Relaxed structures: Cmcm YSi(001) on Cmcm Ca3VN3(001)

4 cells of YSi(001) on 2 of Ca3VN3(001), with [100] along [100]; the film is strained by −0.7% and −2.0% in the plane and +0.8% along its normal. The learned potential PET-MAD placed the film on the substrate, for up to three pairs of terminations. DFT then relaxed up to 6 Å on each side of the interface, with the rest of the substrate held and the rest of the film rigid, and the same atoms of each slab alone.

The interface (54 Ca, 54 N, 24 Si, 18 V and 24 Y atoms), relaxed in r2SCAN+rVV10:
174
Lattice="5.4002 6.5583 0 -7.9647 6.5583 0 0 0 46.08" pbc="T T F"
Ca -7.155 5.895 6.925
Ca -0.473 5.895 6.925
Ca 0.593 2.573 7.021
N -1.967 3.75 7.011
Ca -3.696 5.477 7.022
Ca 2.987 5.477 7.022
N -5.35 7.768 7.004
N 1.333 7.768 7.004
V -3.724 8.565 6.957
V 2.959 8.565 6.957
Ca -0.689 9.131 7.021
N -3.25 10.308 7.011
N -2.324 7.412 7.064
N 4.359 7.412 7.064
N 0.662 2.843 9.443
Ca -1.914 3.931 9.437
V -5.564 4.583 9.399
V 1.119 4.583 9.399
N -3.946 5.366 9.442
N 2.737 5.366 9.442
N -6.962 5.736 9.403
N -0.28 5.736 9.403
Ca -5.504 7.684 9.437
Ca 1.178 7.684 9.437
N -0.62 9.401 9.443
Ca -3.197 10.489 9.437
Ca -0.885 0.731 9.465
Ca -2.167 7.289 9.465
N -1.012 0.833 11.922
V -2.411 1.986 11.922
Ca 0.626 2.636 11.922
N -1.947 3.732 11.922
Ca -3.749 5.439 11.922
Ca 2.934 5.439 11.922
Ca -7.101 5.847 11.922
Ca -0.419 5.847 11.922
N -2.294 7.391 11.922
N -5.318 7.753 11.922
N 1.364 7.753 11.922
V -3.694 8.544 11.922
Ca -0.657 9.194 11.922
N -3.229 10.29 11.922
Ca -0.864 0.711 14.446
N 0.665 2.827 14.446
Ca -1.908 3.923 14.446
V -5.553 4.573 14.446
V 1.129 4.573 14.446
N -3.929 5.364 14.446
N 2.754 5.364 14.446
N -6.953 5.725 14.446
N -0.27 5.725 14.446
Ca -2.146 7.269 14.446
Ca -5.498 7.678 14.446
Ca 1.184 7.678 14.446
N -0.618 9.385 14.446
Ca -3.19 10.481 14.446
N -1.012 0.833 16.969
V -2.411 1.986 16.969
Ca 0.626 2.636 16.969
N -1.947 3.732 16.969
Ca -3.749 5.439 16.969
Ca 2.934 5.439 16.969
Ca -7.101 5.847 16.969
Ca -0.419 5.847 16.969
N -2.294 7.391 16.969
N -5.318 7.753 16.969
N 1.364 7.753 16.969
V -3.694 8.544 16.969
Ca -0.657 9.194 16.969
N -3.229 10.29 16.969
Ca -0.864 0.711 19.492
N 0.665 2.827 19.492
Ca -1.908 3.923 19.492
V -5.553 4.573 19.492
V 1.129 4.573 19.492
N -3.929 5.364 19.492
N 2.754 5.364 19.492
N -6.953 5.725 19.492
N -0.27 5.725 19.492
Ca -2.146 7.269 19.492
Ca -5.498 7.678 19.492
Ca 1.184 7.678 19.492
N -0.618 9.385 19.492
Ca -3.19 10.481 19.492
N -1.012 0.833 22.015
V -2.411 1.986 22.015
Ca 0.626 2.636 22.015
N -1.947 3.732 22.015
Ca -3.749 5.439 22.015
Ca 2.934 5.439 22.015
Ca -7.101 5.847 22.015
Ca -0.419 5.847 22.015
N -2.294 7.391 22.015
N -5.318 7.753 22.015
N 1.364 7.753 22.015
V -3.694 8.544 22.015
Ca -0.657 9.194 22.015
N -3.229 10.29 22.015
Ca 4.506 7.214 24.44
Ca -2.099 7.313 24.441
Ca -2.01 3.878 24.542
N 2.717 5.234 24.514
N -0.318 5.66 24.514
N -6.897 5.784 24.514
Ca -5.474 7.788 24.543
N -0.494 9.444 24.515
N 0.581 2.76 24.567
V 1.073 4.496 24.551
V -5.489 4.642 24.551
N -3.88 5.457 24.567
Ca 1.166 7.586 24.564
Ca -3.105 10.517 24.563
N 4.196 7.299 26.712
N -2.24 7.594 26.715
Ca -0.612 5.803 26.935
Ca -7.095 6.046 26.934
Ca 0.317 2.571 27.016
Ca -3.744 5.75 27.015
Ca 2.884 5.227 27.097
N -5.131 8.108 27.148
Ca -0.46 9.282 27.098
N -2.262 3.477 27.15
N 1.125 7.414 27.174
V -3.434 8.787 27.242
N -2.944 10.591 27.174
V 2.799 8.239 27.253
Y -2.301 3.503 29.545
Si 0.739 3.869 29.53
Si -4.938 5.092 29.53
Y 0.637 6.847 29.513
Si 3.566 7.072 29.532
Y -5.157 8.145 29.543
Si -2.135 8.261 29.533
Y -2.479 11.175 29.509
Y -0.063 1.559 31.468
Si -0.422 4.634 31.472
Y 2.626 4.809 31.494
Si -5.91 6.086 31.472
Y -2.822 6.323 31.468
Si 2.303 7.899 31.486
Si -3.19 9.342 31.487
Y -0.097 9.618 31.493
Y -2.326 3.346 33.436
Si 0.757 3.554 33.433
Si -4.624 5.135 33.433
Y 0.374 6.619 33.442
Si 3.465 6.832 33.43
Y -5.01 8.201 33.436
Si -1.92 8.407 33.43
Y -2.304 11.482 33.442
Y -0.118 1.473 35.367
Si -0.478 4.524 35.353
Y 2.582 4.752 35.367
Si -5.811 6.163 35.353
Y -2.75 6.392 35.367
Si 2.222 7.803 35.353
Si -3.111 9.442 35.353
Y -0.05 9.671 35.367
Y -2.371 3.33 37.302
Si 0.706 3.551 37.308
Si -4.627 5.191 37.308
Y 0.329 6.609 37.302
Si 3.406 6.83 37.308
Y -5.003 8.249 37.302
Si -1.926 8.47 37.308
Y -2.303 11.528 37.302
Y -0.171 1.521 39.229
Si -0.388 4.445 39.238
Y 2.529 4.801 39.229
Si -5.72 6.085 39.238
Y -2.803 6.44 39.229
Si 2.312 7.724 39.238
Si -3.02 9.364 39.238
Y -0.103 9.719 39.229

The strained slab of Cmcm YSi(001) alone (24 Si and 24 Y atoms), relaxed in r2SCAN+rVV10:
48
Lattice="5.4002 6.5583 0 -7.9647 6.5583 0 0 0 23.04" pbc="T T F"
Si 0.608 3.626 6.63
Si -4.724 5.266 6.63
Si 3.308 6.905 6.63
Si -2.024 8.545 6.63
Y -2.318 3.284 6.652
Y 0.382 6.563 6.652
Y -4.95 8.203 6.652
Y -2.25 11.482 6.652
Y -0.11 1.466 8.579
Si -0.463 4.509 8.576
Y 2.59 4.745 8.579
Si -5.795 6.148 8.576
Y -2.742 6.385 8.579
Si 2.237 7.788 8.576
Si -3.095 9.427 8.576
Y -0.042 9.664 8.579
Y -2.357 3.317 10.535
Y 0.343 6.596 10.535
Y -4.989 8.235 10.535
Y -2.289 11.514 10.535
Si 0.725 3.53 10.56
Si -4.608 5.169 10.56
Si 3.425 6.809 10.56
Si -1.908 8.448 10.56
Y -0.136 1.486 12.485
Si -0.496 4.537 12.471
Y 2.565 4.765 12.485
Si -5.829 6.176 12.471
Y -2.768 6.405 12.485
Si 2.204 7.816 12.471
Si -3.129 9.455 12.471
Y -0.068 9.684 12.485
Y -2.389 3.343 14.42
Si 0.688 3.564 14.426
Si -4.644 5.204 14.426
Y 0.312 6.623 14.42
Si 3.388 6.844 14.426
Y -5.021 8.262 14.42
Si -1.944 8.483 14.426
Y -2.321 11.541 14.42
Y -0.189 1.534 16.347
Y 2.511 4.814 16.347
Y -2.821 6.453 16.347
Y -0.121 9.732 16.347
Si -0.405 4.458 16.356
Si -5.738 6.098 16.356
Si 2.295 7.737 16.356
Si -3.038 9.377 16.356
